Relaxed structures: amorphous SiO2/HfO2 with an oxide layer of 50% In and 50% Lu

Each slab has the added oxide between SiO2 below and HfO2 above. Learned potentials melted, quenched and relaxed it. DFT then relaxed only its middle, for up to 12 steps.

A slab (Hf24In4Lu4O108Si24), relaxed in r2SCAN:
164
Lattice="10.5 0 0 0 10.5 0 0 0 29" pbc="T T F"
O 7.549 8.555 5.263
O 9.002 6.321 5.444
O 10.416 8.448 5.4
O 5.518 10.246 5.607
O 6.22 2.295 5.795
Si 8.935 7.883 5.804
O 3.552 1.296 5.905
O 8.865 1.651 5.988
O 2.268 9.375 6.016
O 0.997 1.225 6.133
O 2.024 6.709 6.057
O 0.493 4.634 6.203
Si 5.123 1.172 6.285
O 8.237 4.099 6.254
Si 1.264 8.144 6.304
Si 6.49 9.203 6.342
Si 2.34 0.419 6.539
Si 7.66 2.62 6.507
Si 9.44 5.14 6.473
Si 1.809 5.321 6.923
Si 10.136 1.412 6.958
O 3.163 4.462 7.226
O 5.609 8.139 7.197
O 8.773 8.165 7.413
O 7.305 10.165 7.39
O 9.89 0.076 7.836
O 5.156 1.197 7.923
O 0.75 8.021 7.853
O 10.246 2.674 7.987
O 9.471 5.821 7.95
O 2.434 0.303 8.149
O 7.465 2.416 8.111
Si 8.641 9.618 8.115
O 1.423 5.681 8.476
O 5.323 3.706 8.623
Si 4.047 4.688 8.617
O 4.529 6.225 8.629
Si 0.167 6.698 8.649
Si 5.025 7.752 8.673
Si 6.013 2.256 8.82
O 3.753 8.69 9.09
Si 2.957 10.056 9.486
Si 10.13 2.923 9.578
O 6.242 7.769 9.696
O 8.367 9.378 9.725
O 8.716 3.619 10.02
O 3.46 4.37 10.039
O 10.315 1.413 10.193
O 0.732 3.816 10.249
O 3.953 0.471 10.347
O 0.017 6.969 10.26
O 6.13 1.827 10.37
O 1.625 9.979 10.504
Si 7.123 8.717 10.611
Si 5.298 0.709 11.218
Si 0.879 0.759 11.191
O 6.196 9.877 11.209
Lu 2.309 3.881 11.513
Si 8.519 4.164 11.521
O 7.076 4.782 11.807
Si 0.244 6.37 11.787
O 1.927 1.774 11.871
O 7.715 7.888 11.852
O 9.632 5.222 12.042
O 1.716 5.789 12.215
O 10.344 0.435 12.473
O 8.835 2.835 12.458
O 4.915 1.094 12.723
Lu 9.185 8.979 12.763
O 0.066 7.483 12.944
Si 9.197 1.471 13.174
O 8.05 0.349 13.338
In 3.131 1.575 13.586
In 6.652 5.621 13.567
O 3.176 3.711 13.757
Lu 2.563 5.965 14.218
O 2.013 0.047 14.33
O 4.779 5.758 14.434
O 2.876 7.992 14.37
O 6.439 3.74 14.556
O 9.524 1.902 14.738
O 8.88 8.6 14.824
O 8.376 5.642 15.011
Si 2.17 9.185 15.128
In 8.267 3.483 15.428
Hf 4.603 3.872 15.354
Lu 8.205 0.055 15.477
O 4.145 1.871 15.501
O 0.736 5.779 15.628
Hf 9.597 7.076 15.787
In 4.82 0.03 15.875
O 0.827 8.671 15.948
O 6.452 9.351 15.943
O 7.159 1.745 16.255
O 3.073 4.832 16.402
O 3.062 9.52 16.537
O 5.702 3.955 17.362
Hf 1.507 5.326 17.413
O 8.094 7.164 17.498
O 8.52 10.118 17.541
O 8.284 3.975 17.574
O 0.108 7.114 17.706
O 5.549 7.273 17.733
O 0.769 3.305 17.798
O 5.599 0.33 17.87
O 0.642 0.404 17.93
Hf 1.553 8.753 17.929
Hf 6.834 8.922 17.955
Hf 6.67 2.256 18.071
Hf 6.706 5.564 18.122
O 2.585 6.88 18.259
Si 1.275 1.843 18.43
O 2.835 1.655 18.696
Hf 9.437 0.084 19.242
O 8.367 1.911 19.182
O 3.074 9.187 19.215
Hf 9.499 3.767 19.258
Hf 9.355 7.163 19.314
Hf 4.271 7.368 19.296
Hf 4.241 0.383 19.372
O 0.307 5.351 19.579
O 8.205 5.455 19.558
O 0.29 8.899 19.634
O 8.216 8.858 19.584
O 5.489 5.7 19.705
O 5.549 9.002 19.7
O 5.572 1.905 19.785
O 0.332 1.982 19.789
O 4.364 0.219 21.406
O 9.615 0.218 21.398
O 4.359 3.723 21.408
O 9.611 3.726 21.398
O 4.361 7.219 21.408
O 9.612 7.218 21.398
O 1.642 0.215 21.597
O 6.889 0.217 21.599
O 1.639 3.714 21.6
O 6.886 3.718 21.603
O 1.639 7.214 21.602
O 6.888 7.217 21.604
Hf 0.529 1.963 21.882
Hf 5.776 1.966 21.892
Hf 0.526 5.465 21.885
Hf 5.774 5.468 21.893
Hf 0.529 8.963 21.883
Hf 5.777 8.968 21.891
Hf 3.111 0.213 22.989
Hf 8.365 0.216 22.984
Hf 3.11 3.713 22.992
Hf 8.364 3.717 22.986
Hf 3.111 7.213 22.992
Hf 8.365 7.215 22.987
O 1.965 1.962 23.413
O 4.407 1.967 23.363
O 7.22 1.966 23.413
O 9.659 1.969 23.352
O 1.964 5.462 23.415
O 4.405 5.468 23.366
O 7.217 5.467 23.416
O 9.658 5.47 23.359
O 1.965 8.965 23.414
O 4.407 8.966 23.363
O 7.219 8.968 23.414
O 9.659 8.966 23.354

A slab (Hf24In4Lu4O108Si24), relaxed in r2SCAN:
164
Lattice="10.5 0 0 0 10.5 0 0 0 29" pbc="T T F"
O 5.884 4.93 5.192
O 6.747 2.186 5.278
O 7.482 9.965 5.344
O 4.007 6.961 5.476
O 6.456 7.503 5.49
O 4.28 2.982 5.641
O 2.08 8.963 5.684
O 2.395 1.121 5.76
Si 5.82 3.424 5.848
O 1.711 3.65 5.844
O 1.597 6.34 5.813
Si 5.43 6.338 5.919
Si 7.099 0.85 6.144
Si 2.645 7.499 6.166
O 8.898 7.745 6.202
Si 7.484 8.54 6.156
Si 2.865 2.581 6.281
O 9.919 5.189 6.263
Si 1.023 4.974 6.455
Si 1.762 10.338 6.515
O 0.201 0.15 6.844
O 5.765 0.5 7.044
Si 9.241 6.435 7.093
O 8.332 1.097 7.164
O 6.34 3.605 7.388
O 5.428 6.012 7.534
O 7.07 8.876 7.704
O 7.943 5.783 7.784
O 2.886 7.628 7.77
O 3.097 2.569 7.88
Si 9.657 0.679 7.974
O 2.472 10.2 7.958
O 1.308 4.886 8.057
Si 6.574 5.019 8.171
O 10.321 6.966 8.214
Si 6.027 9.979 8.294
Si 3.154 8.936 8.692
O 10.076 2.051 8.769
O 4.735 9.194 8.822
O 9.454 9.961 9.024
Si 0.577 5.863 9.156
O 6.761 0.255 9.456
Si 3.22 2.532 9.475
O 6.626 4.739 9.741
O 3.944 1.178 10.031
O 1.742 2.686 10.078
O 9.94 5.168 10.098
O 2.477 8.859 10.14
O 3.971 3.788 10.182
O 1.542 6.542 10.242
Si 0.284 2.129 10.274
Si 9.741 9.989 10.607
O 7.447 2.36 10.729
O 0.329 0.63 10.891
Si 7.091 0.787 10.915
Si 6.91 3.852 11.053
Si 1.579 7.936 11.073
O 10.407 8.556 11.077
O 10.121 3.035 11.445
O 8.369 10.362 11.421
Si 4.198 0.872 11.65
Si 9.7 4.583 11.6
Si 4.085 3.776 11.838
O 5.827 0.631 11.866
O 8.082 4.569 11.94
O 5.7 3.922 12.074
O 3.448 10.12 12.204
O 3.755 2.27 12.362
O 3.315 4.896 12.627
O 1.712 7.754 12.641
O 10.136 5.465 12.871
Lu 10.032 7.57 13.059
O 7.898 7.399 13.53
O 4.586 7.85 14.065
In 3.375 9.559 14.159
Lu 7.86 5.272 14.323
Lu 3.916 5.924 14.336
In 6.461 8.663 14.337
O 1.664 0.026 14.589
O 5.408 10.406 14.622
O 5.819 5.099 14.724
O 10.139 8.628 14.856
O 9.673 1.249 15.717
O 8.817 6.534 15.984
Si 9.075 8.111 15.981
O 7.725 9.007 16.015
Hf 0.401 10.35 15.963
O 8.335 4.176 16.064
O 3.663 2.158 16.159
O 6.345 2.166 16.329
In 5.062 3.823 16.297
O 3.465 5.283 16.322
Hf 4.997 0.657 16.418
O 3.582 9.577 16.425
Lu 8.355 2.237 16.995
O 9.847 8.689 17.302
Hf 8.17 5.421 17.729
O 1.322 0.29 17.788
O 6.307 4.668 17.809
In 2.487 2.254 17.914
O 6.394 10.473 17.856
O 1.413 4.117 17.962
O 4.294 7.378 17.976
O 1.766 7.427 18.085
O 7.293 7.39 18.211
Hf 3.007 5.678 18.266
Hf 3.086 9.051 18.279
Hf 8.05 9.318 18.357
O 3.915 0.72 18.494
O 9.055 0.686 18.506
O 3.952 3.652 18.545
O 8.979 3.643 18.601
O 9.72 6.005 18.97
Hf 0.199 4.14 19.501
Hf 5.64 7.345 19.514
Hf 0.203 0.302 19.562
Hf 5.501 0.336 19.646
Hf 5.591 4.087 19.625
Hf 0.374 7.502 19.559
O 4.34 5.751 19.842
O 9.557 9.041 19.806
O 4.407 9.07 19.809
O 1.135 2.188 19.888
O 6.376 2.192 19.993
O 1.623 9.271 19.982
O 6.896 5.645 20.113
O 1.534 5.717 20.073
O 6.885 9.259 20.073
O 0.363 0.461 21.71
O 5.614 0.458 21.712
O 0.359 3.948 21.72
O 5.61 3.947 21.714
O 0.361 7.447 21.71
O 5.612 7.448 21.707
O 2.887 0.451 21.901
O 8.137 0.454 21.908
O 2.884 3.947 21.914
O 8.135 3.951 21.917
O 2.883 7.445 21.898
O 8.134 7.452 21.905
Hf 1.768 2.198 22.2
Hf 7.019 2.202 22.202
Hf 1.767 5.695 22.199
Hf 7.019 5.7 22.197
Hf 1.772 9.198 22.187
Hf 7.022 9.203 22.195
Hf 4.353 0.448 23.291
Hf 9.607 0.452 23.295
Hf 4.355 3.946 23.297
Hf 9.603 3.95 23.303
Hf 4.352 7.445 23.287
Hf 9.603 7.451 23.292
O 0.395 2.198 23.674
O 3.204 2.194 23.726
O 5.643 2.2 23.671
O 8.456 2.2 23.731
O 0.394 5.703 23.671
O 3.205 5.701 23.723
O 5.643 5.699 23.663
O 8.454 5.706 23.725
O 0.395 9.203 23.654
O 3.204 9.196 23.712
O 5.643 9.199 23.659
O 8.456 9.201 23.723

A slab (Hf24In4Lu4O108Si24), relaxed in r2SCAN:
164
Lattice="10.5 0 0 0 10.5 0 0 0 29" pbc="T T F"
O 0.84 8.941 5.165
O 9.098 7.178 5.407
O 3.725 9.862 5.428
O 5.346 7.885 5.484
O 6.382 10.398 5.619
O 1.665 0.791 5.732
O 8.989 4.465 5.67
O 8.192 1.866 5.825
O 2.261 3.598 5.896
O 4.191 5.452 5.86
O 6.791 5.821 5.885
Si 9.937 8.491 5.944
Si 2.143 9.735 5.869
O 8.937 9.77 6.034
Si 5.168 9.394 6.052
Si 8.383 5.905 6.154
Si 7.77 0.373 6.333
Si 5.375 6.476 6.283
Si 1.586 2.216 6.494
Si 9.028 3.075 6.521
O 0.037 2.566 6.7
Si 2.922 4.879 6.688
O 1.899 6.135 6.927
O 2.336 8.826 7.23
O 10.449 7.977 7.399
Si 1.474 7.513 7.707
O 5.347 9.317 7.68
O 8.534 5.994 7.779
O 7.542 0.557 7.928
O 2.355 1.893 7.88
O 5.153 6.781 7.88
O 8.458 3.424 8.019
O 3.437 4.273 8.119
Si 5.214 8.133 8.795
Si 2.932 2.97 8.934
Si 8.52 4.809 8.89
O 1.542 7.168 9.282
Si 7.655 0.8 9.539
O 4.551 2.749 9.472
O 3.828 8.555 9.509
O 6.961 4.646 9.649
O 9.758 4.946 9.887
O 7.045 2.197 10.003
Si 5.955 3.354 10.085
O 6.203 7.869 10.072
O 9.127 0.692 10.197
O 2.024 2.896 10.243
O 0.187 9.204 10.207
O 6.696 10.254 10.267
O 3.067 0.404 10.517
Si 1.063 7.919 10.629
Si 3.456 9.369 10.848
Si 6.237 9.064 11.218
Si 10.182 10.44 11.183
Si 2.272 1.623 11.255
Si 9.69 5.595 11.377
O 8.266 6.349 11.53
O 2.274 8.501 11.531
O 0.848 0.994 11.581
O 0.263 6.833 11.552
O 5.475 3.676 11.664
O 4.751 9.38 11.798
O 3.204 2.222 12.444
O 9.953 4.47 12.466
O 9.729 9.733 12.546
O 7.055 8.964 12.587
Lu 6.759 5.406 12.848
Si 4.724 2.695 12.853
In 8.865 7.99 12.903
O 5.657 1.424 13.181
O 7.678 3.542 13.477
O 5.386 6.739 13.463
O 10.001 2.078 13.643
Si 9.302 3.497 13.636
O 8.317 6.542 14.141
O 4.755 3.632 14.177
Lu 6.059 10.166 14.302
O 4.316 8.876 14.663
Si 4.868 7.305 14.889
O 9.624 4.078 15.13
In 6.57 2.539 15.16
O 3.628 6.44 15.423
Lu 0.466 2.236 15.522
O 7.401 0.679 15.641
O 6.154 7.502 15.904
O 4.997 0.792 15.965
In 3.699 4.499 15.963
Lu 8.525 5.64 15.998
O 1.557 0.519 16.101
O 1.728 3.855 16.078
O 6.779 4.347 16.068
In 3.365 10.028 16.126
O 4.526 3.212 17.41
O 10.135 2.173 17.518
Hf 6.374 0.43 17.633
O 10.187 5.982 17.564
O 4.975 9.265 17.649
O 5.003 5.874 17.824
O 2.377 9.195 17.822
O 7.54 9.264 17.769
O 7.21 2.336 17.899
O 2.244 5.885 17.925
O 7.554 5.925 17.914
O 10.339 9.247 17.869
Hf 6.182 7.61 18.027
Hf 1.103 4.136 18.068
Hf 6.227 4.21 18.139
Hf 0.99 0.52 18.186
O 2.073 2.311 18.186
Hf 0.976 7.57 18.272
O 4.792 0.78 19.072
Hf 8.803 2.288 19.248
Hf 3.703 2.475 19.314
O 10.016 4.053 19.347
Hf 8.861 9.335 19.343
Hf 8.929 5.839 19.394
Hf 3.688 5.883 19.4
Hf 3.742 9.403 19.371
O 10.01 0.631 19.575
O 4.822 7.653 19.599
O 7.518 0.521 19.695
O 4.861 4.129 19.733
O 10.091 7.515 19.698
O 2.294 0.416 19.814
O 7.559 4.114 19.783
O 2.295 4.195 19.795
O 2.292 7.626 19.833
O 7.538 7.615 19.777
O 3.441 2.34 21.469
O 8.69 2.352 21.461
O 3.443 5.846 21.468
O 8.693 5.838 21.461
O 3.439 9.343 21.469
O 8.688 9.339 21.46
O 0.916 2.345 21.655
O 6.163 2.345 21.656
O 0.918 5.846 21.66
O 6.166 5.843 21.654
O 0.913 9.345 21.655
O 6.162 9.345 21.656
Hf 7.279 0.595 21.944
Hf 7.287 4.094 21.946
Hf 7.282 7.594 21.943
Hf 2.033 0.594 21.951
Hf 2.035 4.094 21.951
Hf 2.035 7.595 21.953
Hf 9.948 2.344 23.045
Hf 4.703 5.842 23.049
Hf 9.948 5.842 23.047
Hf 9.946 9.342 23.044
Hf 4.701 2.342 23.051
Hf 4.698 9.342 23.052
O 3.407 0.593 23.423
O 8.656 0.595 23.409
O 3.412 4.096 23.421
O 8.659 4.096 23.422
O 3.409 7.595 23.425
O 8.657 7.591 23.413
O 0.596 0.594 23.473
O 5.849 0.594 23.476
O 0.601 4.092 23.475
O 5.854 4.093 23.474
O 0.598 7.595 23.476
O 5.852 7.593 23.472

A slab (Hf24In4Lu4O108Si24), relaxed in r2SCAN:
164
Lattice="10.5 0 0 0 10.5 0 0 0 29" pbc="T T F"
O 9.739 0.756 5.334
O 1.187 9.284 5.464
O 8.251 6.157 5.746
O 9.006 8.667 5.662
O 8.738 3.546 5.761
Si 10.173 9.781 5.92
O 2.245 6.961 6.121
O 3.973 8.956 6.063
O 6.047 0.08 6.179
Si 9.345 2.083 6.245
O 5.645 2.652 6.271
O 3.972 4.904 6.27
O 6.487 8.022 6.332
Si 2.411 8.58 6.336
Si 8.047 7.609 6.459
Si 8.325 4.835 6.683
Si 5.438 9.182 6.739
O 3.032 2.526 6.789
O 0.265 2.458 6.911
Si 4.377 3.445 6.902
Si 6.451 1.424 6.983
Si 2.793 5.747 7.049
O 8.058 1.578 7.105
Si 1.647 2.975 7.543
O 1.712 4.614 7.521
O 6.914 4.845 7.529
O 10.213 9.863 7.541
O 9.506 5.06 7.795
O 2.159 9.079 7.872
O 8.411 7.379 8.068
O 3.34 6.514 8.362
O 5.422 9.258 8.382
O 5.941 1.275 8.516
O 4.755 3.789 8.463
O 0.404 7.352 8.465
Si 0.667 8.96 8.485
Si 9.608 6.411 8.694
Si 6.05 4.673 8.911
O 1.731 2.239 8.972
Si 5.952 10.428 9.411
O 5.628 6.114 9.477
Si 4.075 6.531 9.78
O 6.829 3.812 10.039
O 0.598 9.294 10.039
O 7.448 9.918 9.987
O 9.184 6.094 10.211
Si 1.331 2.418 10.566
O 3.372 5.341 10.594
O 4.004 7.879 10.617
O 5.111 0.182 10.766
O 10.421 3.087 10.889
O 1.353 0.942 11.248
Si 8.091 9.544 11.434
Si 0.614 10.064 11.433
O 2.499 3.112 11.459
Si 6.502 4.053 11.613
Si 8.4 6.305 11.629
O 8.098 7.932 11.684
Si 3.426 4.357 11.846
O 6.896 5.617 11.823
In 5.194 8.885 11.822
O 9.526 10.192 11.818
O 4.945 3.688 11.942
O 7.231 2.935 12.53
O 1.399 9.307 12.629
O 7.076 10.147 12.58
Lu 9.416 3.379 12.689
O 9.214 5.536 12.753
Lu 5.38 1.52 13.115
O 3.136 5.169 13.18
O 4.354 10.068 13.439
O 5.618 7.814 13.672
O 0.638 7.198 13.992
Si 1.577 8.536 14.021
O 9.314 1.617 14.234
O 0.27 3.798 14.22
O 4.011 2.509 14.294
In 8.037 0.097 14.425
In 1.622 5.266 14.436
O 3.071 8.057 14.403
Si 4.52 8.775 14.402
O 6.198 0.845 15.12
O 8.577 8.729 15.142
O 0.977 9.233 15.37
O 2.055 1.208 15.572
Lu 0.202 2.293 15.636
Si 3.202 2.389 15.639
Lu 6.807 7.37 15.556
Hf 10.122 7.537 15.786
O 5.2 8.966 15.851
O 2.283 3.699 16.056
O 5.754 5.74 16.226
O 1.062 6.084 16.308
O 8.683 6.196 16.282
O 4.148 1.891 16.908
Hf 5.468 0.259 16.96
In 1.722 10.313 17.141
O 10.309 0.788 17.396
O 10.436 3.5 17.503
O 7.326 0.845 17.564
O 7.137 3.577 17.642
O 10.338 8.584 17.577
O 7.175 8.756 17.566
O 3.584 9.602 17.711
Hf 8.773 4.831 17.841
Hf 1.689 4.907 17.865
Hf 5.553 5.008 17.97
O 3.641 4.274 18.127
Hf 8.807 10.088 18.094
O 10.315 5.8 18.747
O 2.178 6.725 18.727
O 1.961 1.354 18.775
O 7.386 5.914 18.792
O 5.027 6.796 18.767
O 5.289 1.202 18.989
Hf 3.683 2.446 19.105
Hf 0.096 2.232 19.189
Hf 7.102 2.238 19.2
Hf 3.589 8.2 19.152
Hf 0.327 7.615 19.285
Hf 6.843 7.758 19.258
O 8.892 1 19.547
O 8.855 3.582 19.642
O 5.485 3.629 19.726
O 1.642 3.704 19.656
O 8.833 8.694 19.67
O 1.759 9.018 19.736
O 5.361 9.053 19.775
O 0.065 2.485 21.347
O 3.59 2.486 21.349
O 0.08 7.735 21.345
O 3.6 7.737 21.342
O 7.09 7.734 21.347
O 7.078 2.483 21.352
O 0.083 5.011 21.545
O 3.588 5.012 21.546
O 0.081 10.263 21.538
O 3.586 10.264 21.536
O 7.084 10.264 21.545
O 7.084 5.014 21.551
Hf 1.833 3.905 21.829
Hf 5.336 3.899 21.838
Hf 8.83 3.898 21.836
Hf 5.336 9.15 21.826
Hf 8.832 9.149 21.828
Hf 1.834 9.154 21.822
Hf 0.077 1.236 22.93
Hf 3.582 1.235 22.931
Hf 7.08 1.236 22.938
Hf 0.086 6.488 22.931
Hf 3.591 6.49 22.93
Hf 7.088 6.49 22.937
O 1.831 0.095 23.348
O 1.825 2.535 23.297
O 5.33 2.533 23.315
O 8.824 2.533 23.313
O 1.841 7.788 23.294
O 5.341 7.786 23.305
O 8.837 7.785 23.308
O 5.328 0.09 23.353
O 8.833 0.09 23.355
O 1.837 5.348 23.354
O 5.335 5.344 23.362
O 8.839 5.343 23.36

A slab (Hf24In4Lu4O108Si24), relaxed in r2SCAN:
164
Lattice="10.5 0 0 0 10.5 0 0 0 29" pbc="T T F"
O 8.508 2.124 5.425
O 8 7.351 5.436
O 0.157 7.94 5.392
O 2.84 7.321 5.475
O 0.565 1.267 5.579
O 5.411 6.386 5.64
O 2.162 9.77 5.589
O 5.884 2.443 5.664
O 3.276 1.653 5.795
O 7.429 4.682 5.793
O 9.048 9.944 5.79
Si 1.643 8.293 5.972
Si 9.2 8.319 6.042
Si 9.534 1 6.058
Si 7.337 3.072 6.098
Si 6.974 6.236 6.111
Si 1.981 0.748 6.204
Si 3.934 6.487 6.334
Si 4.66 1.943 6.614
O 3.195 5.057 6.559
O 4.979 0.571 7.43
O 9.196 7.953 7.644
O 1.437 8.235 7.569
O 9.583 1.3 7.661
O 7.467 2.858 7.706
O 4.41 3.12 7.703
O 7.012 6.582 7.713
O 1.915 0.639 7.85
Si 3.121 4.091 7.847
O 4.149 7.168 7.776
O 1.792 3.168 7.979
O 7.395 0.229 8.276
Si 8.22 1.629 8.464
Si 5.835 0.018 8.683
Si 8.152 7.243 8.673
O 5.774 8.914 8.704
Si 1.863 1.843 8.941
Si 4.588 7.868 9.147
Si 1.672 8.134 9.177
O 3.246 4.804 9.321
O 1.48 6.598 9.645
O 3.19 8.635 9.578
O 3.253 2.033 9.83
O 8.587 2.189 9.879
O 0.492 8.986 9.909
O 5.27 0.49 10.118
O 0.78 1.523 10.076
O 8.241 6.77 10.124
O 5.281 6.899 10.144
Si 2.288 5.476 10.518
Si 4.034 1.141 10.943
O 7.003 4.085 10.997
O 1.181 4.397 11.047
Si 8.08 2.94 11.229
Si 1.213 0.986 11.547
Lu 5.392 5.36 11.523
Si 0.009 8.89 11.491
O 2.74 0.34 11.58
O 8.908 8.588 11.646
O 3.213 5.928 11.742
Si 8.243 7.105 11.82
O 7.438 1.669 11.981
O 9.449 3.347 11.996
O 0.155 10.42 12.067
O 0.988 7.912 12.245
O 4.762 1.722 12.288
Si 0.467 3.728 12.338
O 9.263 6.112 12.496
O 6.756 6.93 12.455
O 1.267 2.246 12.584
Si 6.263 1.491 13.036
O 5.286 4.93 13.617
O 6.38 10.479 13.566
O 0.6 4.476 13.761
Lu 2.368 7.695 13.81
O 6.416 2.561 14.205
O 2.081 9.764 14.276
O 8.971 9.8 14.319
In 2.729 1.219 14.428
In 9.726 6.034 14.477
Hf 5.995 6.621 14.527
O 3.098 3.346 14.609
Si 7.379 9.871 14.722
O 4.098 7.216 14.994
O 6.817 8.408 14.973
O 0.583 7.632 15.089
Hf 5.044 3.568 15.161
O 7.805 5.932 15.223
Hf 0.19 9.721 15.205
O 0.904 1.288 15.646
O 4.329 1.426 15.693
Lu 1.315 3.679 15.726
O 7.364 0.363 16.004
O 5.482 5.259 16.21
O 10.27 5.09 16.305
O 2.318 5.148 17.072
O 10.235 9.9 17.107
In 7.644 6.396 17.226
Lu 4.057 6.612 17.216
O 5.861 2.72 17.292
O 2.216 7.792 17.422
O 2.26 2.609 17.488
Hf 0.682 6.433 17.546
O 9.403 7.445 17.523
O 5.989 7.614 17.527
O 9.378 2.173 17.603
Hf 7.415 1.28 17.705
Hf 4.122 1.417 17.661
O 2.638 0.066 17.901
Hf 0.734 1.096 17.884
O 5.544 0.193 18.276
O 7.812 4.861 18.568
O 7.899 10.161 18.789
O 4.153 5.126 18.924
Hf 9.389 3.639 19.046
Hf 2.458 3.993 18.986
In 5.905 3.981 19.034
O 0.53 4.953 18.971
Hf 6.098 8.895 19.03
Hf 9.463 8.915 18.964
Hf 2.267 8.958 19.049
O 4.033 2.515 19.442
O 4.146 8.136 19.405
O 0.575 10.219 19.389
O 0.665 2.456 19.501
O 7.636 2.465 19.513
O 0.675 7.636 19.463
O 7.726 7.751 19.56
O 2.406 3.66 21.148
O 5.904 3.667 21.145
O 9.405 3.661 21.143
O 2.407 8.909 21.146
O 5.905 8.916 21.143
O 9.402 8.912 21.144
O 2.404 1.131 21.339
O 5.904 1.139 21.337
O 9.405 1.134 21.339
O 2.404 6.381 21.341
O 5.904 6.389 21.344
O 9.405 6.384 21.334
Hf 0.656 2.248 21.629
Hf 4.154 2.252 21.628
Hf 7.655 2.252 21.626
Hf 0.655 7.498 21.626
Hf 4.153 7.501 21.631
Hf 7.655 7.503 21.627
Hf 2.404 4.912 22.732
Hf 5.904 4.915 22.732
Hf 9.404 4.914 22.726
Hf 2.404 10.162 22.731
Hf 5.904 10.166 22.727
Hf 9.403 10.163 22.729
O 0.654 3.618 23.1
O 4.155 3.619 23.103
O 7.655 3.62 23.1
O 0.653 8.868 23.097
O 4.156 8.87 23.104
O 7.655 8.87 23.102
O 0.654 0.809 23.158
O 4.154 0.811 23.155
O 7.653 0.813 23.152
O 0.651 6.06 23.155
O 4.152 6.061 23.159
O 7.657 6.063 23.154

A slab (Hf24In4Lu4O108Si24), relaxed in r2SCAN:
164
Lattice="10.5 0 0 0 10.5 0 0 0 29" pbc="T T F"
O 2.934 7.616 5.015
O 2.021 5.082 5.169
O 2.283 10.496 5.383
O 10.009 3.853 5.534
O 4.697 5.555 5.573
Si 3.159 6.142 5.699
O 1.854 2.555 5.788
O 7.084 4.106 5.79
Si 2.674 8.983 5.897
Si 1.091 3.98 5.967
O 6.705 0.15 6.147
O 9.384 10.019 6.344
Si 2.622 1.268 6.367
O 4.266 1.364 6.355
Si 8.585 3.684 6.38
Si 6.032 5.204 6.463
O 4.204 9.258 6.474
O 8.49 2.088 6.724
O 6.965 6.523 6.717
O 1.292 8.655 6.728
Si 5.177 0.056 6.754
Si 8.154 0.487 6.875
O 9.471 7.399 6.947
Si 10.236 8.835 7.14
O 2.877 6.383 7.286
O 1.141 4.42 7.533
O 8.774 4.814 7.561
Si 8.352 6.4 7.579
O 2.164 1.002 7.927
O 5.543 4.683 7.937
Si 2.068 5.465 8.35
O 5.476 10.496 8.317
O 8.065 0.122 8.453
O 10.206 9.215 8.72
O 3.2 4.464 9.07
O 8.049 6.711 9.127
Si 4.783 4.153 9.221
O 5.374 2.656 9.29
O 1.138 6.191 9.428
Si 2.361 0.693 9.509
Si 5.334 1.054 9.578
Si 8.983 9.919 9.564
O 2.112 9.665 10.026
O 3.825 0.941 10.123
O 1.304 1.679 10.224
O 5.75 7.623 10.177
Si 7.396 7.45 10.399
O 9.471 0.583 10.55
O 8.12 8.895 10.463
O 5.254 5.037 10.559
O 6.442 0.739 10.714
O 3.219 6.848 10.66
Si 1.64 6.473 10.962
Si 4.756 6.59 10.961
Si 0.225 1.187 11.329
O 0.945 7.852 11.468
Si 1.794 9.222 11.563
O 7.491 6.704 11.814
O 8.331 4.118 12.04
O 1.432 5.258 11.962
O 0.929 10.46 12.192
Si 6.537 1.005 12.319
O 0.074 2.259 12.474
O 5.039 6.669 12.547
O 5.798 2.466 12.556
Hf 6.686 4.887 12.562
O 3.004 9.076 12.632
In 10.234 4.307 12.797
O 7.965 1.035 13.045
O 5.756 10.305 13.068
O 4.281 4.246 13.309
Hf 5.791 8.344 13.474
Si 4.673 2.772 13.775
O 3.635 1.554 14.024
Lu 1.436 1.379 14.139
O 1.386 3.532 14.33
In 2.644 5.187 14.276
O 2.268 7.162 14.279
Si 2.796 8.642 14.252
O 7.023 5.207 14.413
O 10.172 5.484 14.47
Si 8.469 1.048 14.62
O 7.234 8.082 14.567
O 9.83 0.202 14.668
O 4.36 8.79 14.8
O 8.762 2.629 14.99
O 1.817 9.702 14.989
O 5.549 2.652 15.14
Lu 8.74 6.745 15.29
Lu 5.136 0.484 15.607
O 7.359 0.534 15.717
Lu 10.42 3.679 15.945
In 7.122 3.697 15.971
O 3.494 5.05 16.141
O 0.808 1.599 16.19
O 9.538 8.459 16.491
Hf 0.319 10.166 16.473
O 8.621 5.075 16.572
O 3.7 10.316 17.007
O 5.552 1.475 17.574
O 7.862 3.066 17.86
Hf 3.461 5.234 18.027
O 2.101 6.906 17.99
O 9.485 0.032 18.083
In 7.585 1.044 18.071
O 0.056 3.867 18.051
O 1.485 9.887 18.176
O 2.808 3.206 18.283
O 7.482 6.874 18.333
Hf 3.27 8.679 18.29
O 9.929 6.626 18.357
O 4.635 7.137 18.368
Hf 8.851 8.389 18.379
Hf 3.778 1.337 18.457
Hf 8.826 4.894 18.613
O 5.251 4.606 18.912
O 7.248 9.828 19.402
O 4.312 10.002 19.458
Hf 6.03 6.467 19.622
Hf 1.097 3.368 19.654
Hf 0.951 6.819 19.701
O 10.253 8.585 19.808
Hf 0.448 0.042 19.909
O 2.303 5.123 19.907
O 2.056 1.5 19.951
O 2.585 8.228 20.126
O 4.679 1.805 20.246
O 7.443 4.737 20.172
O 9.975 1.78 20.252
O 10.12 5.014 20.305
Hf 5.704 3.621 20.782
Hf 5.786 10.457 20.864
O 6.935 1.999 21.047
O 4.882 5.635 21.145
O 7.34 7.019 21.269
O 5.312 8.399 21.594
O 1.785 10.208 21.593
O 1.42 3.563 21.718
O 1.639 6.823 21.733
O 9.796 10.183 21.716
Hf 2.996 1.571 21.855
Hf 8.602 1.429 22.007
O 4.044 3.39 22.008
Hf 2.939 5.184 22.032
Hf 8.635 5.251 21.973
O 9.681 7.041 21.971
Hf 3.227 8.608 22.041
O 9.29 3.347 22.212
O 4.223 0.032 22.279
Hf 8.298 8.551 22.378
O 7.295 10.345 22.376
O 6.726 4.764 22.752
Hf 5.852 6.628 22.831
O 3.857 6.775 23.093
Hf 0.603 10.281 23.306
Hf 0.427 3.396 23.412
Hf 0.542 6.934 23.431
O 1.815 1.613 23.518
O 9.811 1.431 23.7
O 1.808 5.039 23.741
O 1.896 8.659 23.672
O 9.832 5.222 23.753
O 7.128 7.754 23.783
O 9.869 8.691 23.856
